Relaxed structures: C2/m Ga2O3(100) on F-43m SiC(110)

3 cells of Ga2O3(100) on 4 of SiC(110), with [010] along [1-10]; the film is strained by +1.2% and −0.1% in the plane and −0.4% along its normal. The learned potential PET-MAD placed the film on the substrate, for up to three pairs of terminations. DFT then relaxed up to 6 Å on each side of the interface, with the rest of the substrate held and the rest of the film rigid, and the same atoms of each slab alone.

The interface (48 C, 48 Ga, 72 O and 48 Si atoms), relaxed in r2SCAN+rVV10:
216
Lattice="3.0762 0 0 0 17.4014 0 0 0 53.76" pbc="T T F"
C 3.074 1.129 6.631
C 3.074 5.479 6.631
C 3.074 9.83 6.631
C 3.074 14.18 6.631
Si 1.534 1.952 6.868
Si 1.534 6.303 6.868
Si 1.534 10.653 6.868
Si 1.534 15.003 6.868
Si 3.075 0.003 8.1
C 1.536 3.291 8.138
Si 3.075 4.353 8.1
C 1.536 7.641 8.138
Si 3.075 8.703 8.1
C 1.536 11.992 8.138
Si 3.075 13.054 8.1
C 1.536 16.342 8.138
C 3.075 1.085 9.682
Si 1.537 2.173 9.708
C 3.075 5.435 9.682
Si 1.537 6.523 9.708
C 3.075 9.785 9.682
Si 1.537 10.874 9.708
C 3.075 14.136 9.682
Si 1.537 15.224 9.708
Si 3.075 0.003 11.223
C 1.536 3.267 11.227
Si 3.075 4.353 11.223
C 1.536 7.617 11.227
Si 3.075 8.703 11.223
C 1.536 11.967 11.227
Si 3.075 13.054 11.223
C 1.536 16.318 11.227
C 0 1.088 12.761
Si 1.538 2.175 12.761
C 0 5.438 12.761
Si 1.538 6.526 12.761
C 0 9.788 12.761
Si 1.538 10.876 12.761
C 0 14.139 12.761
Si 1.538 15.226 12.761
Si 0 0 14.3
C 1.538 3.263 14.3
Si 0 4.35 14.3
C 1.538 7.613 14.3
Si 0 8.701 14.3
C 1.538 11.963 14.3
Si 0 13.051 14.3
C 1.538 16.314 14.3
C 0 1.088 15.838
Si 1.538 2.175 15.838
C 0 5.438 15.838
Si 1.538 6.526 15.838
C 0 9.788 15.838
Si 1.538 10.876 15.838
C 0 14.139 15.838
Si 1.538 15.226 15.838
Si 0 0 17.376
C 1.538 3.263 17.376
Si 0 4.35 17.376
C 1.538 7.613 17.376
Si 0 8.701 17.376
C 1.538 11.963 17.376
Si 0 13.051 17.376
C 1.538 16.314 17.376
C 3.075 1.081 18.925
Si 1.539 2.171 18.906
C 0.003 5.431 18.934
Si 1.541 6.527 18.928
C 0 9.792 18.904
Si 1.537 10.887 18.919
C 3.072 14.15 18.899
Si 1.533 15.222 18.91
Si 0.001 8.702 20.433
C 1.531 12.004 20.441
Si 3.065 13.081 20.44
Si 3.066 17.358 20.446
C 1.549 3.246 20.453
Si 0.014 4.346 20.477
C 1.543 7.598 20.465
C 1.524 16.291 20.464
Si 1.543 2.09 21.936
C 3.071 9.862 21.904
C 0.001 1.028 22.006
Si 1.518 10.908 21.98
C 3.034 14.155 21.999
Si 1.505 15.232 22.046
C 0.037 5.447 22.072
Si 1.582 6.553 22.068
Si 0.095 8.75 23.344
C 1.558 3.201 23.385
Si 0.022 4.196 23.443
C 1.633 7.759 23.437
Si 2.983 12.955 23.445
C 1.431 11.941 23.531
Si 3.067 17.332 23.529
C 1.526 16.325 23.641
O 3.045 13.834 24.83
O 0.211 9.481 24.884
O 0.009 1.133 25.041
Ga 1.578 2.586 25.232
O 0.017 4.261 25.19
Ga 1.52 14.952 25.34
Ga 1.61 8.088 25.475
Ga 0.935 11.277 25.494
O 0.07 7.12 25.908
O 3.064 15.784 26.182
Ga 0.055 5.485 26.531
O 2.452 11.412 26.526
Ga 0.014 0.069 26.6
O 1.586 2.793 27.155
O 1.522 14.04 27.27
O 1.613 8.689 27.358
O 1.552 0.309 27.505
O 1.593 5.441 27.469
Ga 3.063 14.345 28.153
Ga 0.076 8.637 28.323
Ga 0.051 2.778 28.35
O 0.147 10.277 29.199
Ga 1.682 11.463 29.2
O 0.013 15.969 29.176
O 0.055 4.318 29.346
Ga 1.595 5.574 29.317
Ga 1.553 17.128 29.302
O 0.049 1.265 29.423
O 0.063 7.022 29.379
O 0.063 12.817 29.358
O 1.601 0.045 31.206
O 1.601 5.845 31.206
O 1.601 11.646 31.206
O 1.602 2.67 31.309
O 1.602 8.471 31.309
O 1.602 14.271 31.309
Ga 0.063 1.476 31.367
Ga 0.063 7.277 31.367
Ga 0.063 13.077 31.367
Ga 1.6 4.273 32.203
Ga 1.6 10.073 32.203
Ga 1.6 15.874 32.203
O 0.062 4.31 33.226
O 0.062 10.111 33.226
O 0.062 15.911 33.226
O 0.063 1.322 33.292
O 0.063 7.123 33.292
O 0.063 12.923 33.292
Ga 1.602 1.358 34.316
Ga 1.602 7.159 34.316
Ga 1.602 12.959 34.316
O 1.6 2.962 35.209
Ga 0.062 4.155 35.152
O 1.6 8.762 35.209
Ga 0.062 9.956 35.152
O 1.6 14.562 35.209
Ga 0.062 15.756 35.152
O 1.601 5.587 35.313
O 1.601 11.387 35.313
O 1.601 17.188 35.313
O 0.062 4.389 37.125
O 0.062 10.19 37.125
O 0.062 15.99 37.125
O 0.064 1.214 37.229
O 0.064 7.015 37.229
O 0.064 12.815 37.229
Ga 1.601 0.02 37.286
Ga 1.601 5.821 37.286
Ga 1.601 11.621 37.286
Ga 0.062 2.817 38.123
Ga 0.062 8.617 38.123
Ga 0.062 14.418 38.123
O 1.6 2.854 39.146
O 1.6 8.655 39.146
O 1.6 14.455 39.146
O 1.601 5.667 39.212
O 1.601 11.467 39.212
O 1.601 17.268 39.212
Ga 0.064 5.703 40.235
Ga 0.064 11.503 40.235
Ga 0.064 17.304 40.235
O 0.062 1.506 41.128
Ga 1.6 2.699 41.072
O 0.062 7.306 41.128
Ga 1.6 8.5 41.072
O 0.062 13.107 41.128
Ga 1.6 14.3 41.072
O 0.063 4.131 41.233
O 0.063 9.931 41.233
O 0.063 15.732 41.233
O 1.601 2.939 43.036
O 1.601 8.74 43.036
O 1.601 14.54 43.036
O 1.601 5.516 43.118
O 1.601 11.317 43.118
O 1.601 17.117 43.118
Ga 0.062 4.336 43.235
Ga 0.062 10.136 43.235
Ga 0.062 15.937 43.235
Ga 1.601 1.333 43.955
Ga 1.601 7.134 43.955
Ga 1.601 12.934 43.955
O 0.063 1.368 44.949
O 0.063 7.168 44.949
O 0.063 12.969 44.949
O 0.063 4.22 45.182
O 0.063 10.021 45.182
O 0.063 15.821 45.182
Ga 1.601 4.234 46.229
Ga 1.601 10.035 46.229
Ga 1.601 15.835 46.229
Ga 0.062 1.342 46.836
Ga 0.062 7.143 46.836
Ga 0.062 12.943 46.836
O 1.6 0.092 47.084
O 1.602 2.587 47.105
O 1.6 5.893 47.084
O 1.602 8.387 47.105
O 1.6 11.693 47.084
O 1.602 14.188 47.105

The strained slab of C2/m Ga2O3(100) alone (48 Ga and 72 O atoms), relaxed in r2SCAN+rVV10:
120
Lattice="3.0762 0 0 0 17.4014 0 0 0 35.84" pbc="T T F"
O 0.043 1.574 7.044
O 0.043 7.374 7.044
O 0.043 13.175 7.044
O 0.043 4.073 7.065
O 0.043 9.874 7.065
O 0.043 15.674 7.065
Ga 1.581 2.821 7.302
Ga 1.581 8.621 7.302
Ga 1.581 14.422 7.302
Ga 0.043 5.729 7.921
Ga 0.043 11.53 7.921
Ga 0.043 17.33 7.921
O 1.581 5.743 8.965
O 1.581 11.544 8.965
O 1.581 17.344 8.965
O 1.581 2.796 9.188
O 1.581 8.597 9.188
O 1.581 14.397 9.188
Ga 0.043 2.83 10.181
Ga 0.043 8.631 10.181
Ga 0.043 14.431 10.181
Ga 1.581 5.629 10.914
Ga 1.581 11.429 10.914
Ga 1.581 17.23 10.914
O 0.043 4.447 11.015
O 0.043 10.248 11.014
O 0.043 16.048 11.015
O 0.043 1.224 11.102
O 0.043 7.024 11.102
O 0.043 12.825 11.102
O 1.581 0.034 12.907
O 1.581 5.834 12.907
O 1.581 11.635 12.907
O 1.582 2.659 13.011
O 1.582 8.46 13.011
O 1.582 14.26 13.011
Ga 0.044 1.465 13.068
Ga 0.044 7.266 13.068
Ga 0.044 13.066 13.068
Ga 1.581 4.262 13.905
Ga 1.581 10.062 13.905
Ga 1.581 15.863 13.905
O 0.043 4.299 14.928
O 0.043 10.1 14.928
O 0.043 15.9 14.928
O 0.044 1.311 14.994
O 0.044 7.112 14.994
O 0.044 12.912 14.994
Ga 1.582 1.347 16.017
Ga 1.582 7.148 16.017
Ga 1.582 12.948 16.017
O 1.581 2.951 16.91
Ga 0.043 4.144 16.854
O 1.581 8.751 16.91
Ga 0.043 9.945 16.854
O 1.581 14.552 16.91
Ga 0.043 15.745 16.854
O 1.582 5.576 17.014
O 1.582 11.376 17.014
O 1.582 17.177 17.014
O 0.043 4.378 18.826
O 0.043 10.179 18.826
O 0.043 15.979 18.826
O 0.044 1.203 18.93
O 0.044 7.004 18.93
O 0.044 12.804 18.93
Ga 1.582 0.009 18.988
Ga 1.582 5.81 18.988
Ga 1.582 11.61 18.988
Ga 0.043 2.806 19.824
Ga 0.043 8.606 19.824
Ga 0.043 14.407 19.824
O 1.581 2.843 20.847
O 1.581 8.644 20.847
O 1.581 14.444 20.847
O 1.582 5.656 20.913
O 1.582 11.456 20.913
O 1.582 17.257 20.913
Ga 0.044 5.692 21.936
Ga 0.044 11.492 21.936
Ga 0.044 17.293 21.936
O 0.043 1.495 22.83
Ga 1.581 2.688 22.773
O 0.043 7.295 22.83
Ga 1.581 8.489 22.773
O 0.043 13.096 22.83
Ga 1.581 14.289 22.773
O 0.044 4.12 22.934
O 0.044 9.92 22.934
O 0.044 15.721 22.934
O 1.581 2.928 24.737
O 1.581 8.729 24.737
O 1.581 14.529 24.737
O 1.582 5.505 24.82
O 1.582 11.306 24.82
O 1.582 17.106 24.82
Ga 0.043 4.325 24.936
Ga 0.043 10.125 24.936
Ga 0.043 15.926 24.936
Ga 1.582 1.322 25.656
Ga 1.582 7.123 25.656
Ga 1.582 12.923 25.656
O 0.043 1.357 26.65
O 0.043 7.157 26.65
O 0.043 12.958 26.65
O 0.044 4.209 26.883
O 0.044 10.01 26.883
O 0.044 15.81 26.883
Ga 1.582 4.223 27.93
Ga 1.582 10.024 27.93
Ga 1.582 15.824 27.93
Ga 0.043 1.331 28.538
Ga 0.043 7.132 28.538
Ga 0.043 12.932 28.538
O 1.581 0.081 28.785
O 1.583 2.576 28.806
O 1.581 5.882 28.785
O 1.583 8.376 28.806
O 1.581 11.682 28.785
O 1.583 14.177 28.806
